Relaxed crystal structures

KCuTiTe3 (P21/m), relaxed in r2SCAN+rVV10:
{"group": "P2_1/m", "cell": {"a": 8.655, "b": 4.006, "c": 10.676, "beta": 115.52}, "sites": [["K", "2e", 0.0233, 0.25, 0.2912], ["Cu", "2e", 0.521, 0.25, 0.5989], ["Ti", "2e", 0.4671, 0.25, 0.1696], ["Te", "2e", 0.3293, 0.25, 0.8748], ["Te", "2e", 0.6891, 0.25, 0.4412], ["Te", "2e", 0.763, 0.25, 0.8485]]}
